Hexagonal Y2GaAs3 from first principles

The formula and the starting structure were drawn at random, so another structure may well be more stable.

GPAW relaxed the cell in PBEsol, with GPAW's PBE PAW data sets, plane waves to 550 eV, Gaussian smearing of 0.1 eV. A copy was also relaxed with the machine-learned potential PET-MAD-S 1.6.

Computing times, on virtual CPUs of a shared server
Method | k-points | One run
PBEsol (GPAW) | 12×12×4 | 1.8 min on 2 CPUs
PET-MAD-S 1.6 | n/a | under 1 s on 1 CPU
One run is the wall time to compute the 6-atom cell from scratch, at fixed geometry with those k-points, plus any analysis of its bands, orbitals and charges, which differs between methods.

A machine-learned potential finds that this structure, once disturbed, distorts and gains at least 107 meV per atom. The density of states is a broadened average over interpolated bands, and can be 20% or more from the value at the Fermi level itself. The orbitals' densities at the program's own Fermi level add up to more than the PBEsol density of states. Two such values in three are over 10% too low, and some by half.

The crystal is hexagonal (P-6m2). Its primitive cell in extended XYZ format, in Å:
6
Lattice="3.9565 0 0 -1.9782 3.4264 0 0 0 10.043" pbc="T T T"
Ga 1.978 1.142 5.021
As 0 0 0
As 0 2.284 3.479
As 0 2.284 6.564
Y 1.978 1.142 1.786
Y 1.978 1.142 8.257

Method | Formation energy (eV/atom) | Volume per atom (Å³) | Density of states at E_F (states/eV per atom)
PBEsol | −0.856 | 22.69 | 0.30
PET-MAD-S 1.6 | −0.973 | 23.41 | n/a

It has no band gap in PBEsol, and the states at the Fermi level are mainly As p and Y d.

At 0 K, PET-MAD-S 1.6 finds a vibration that is very soft or unstable.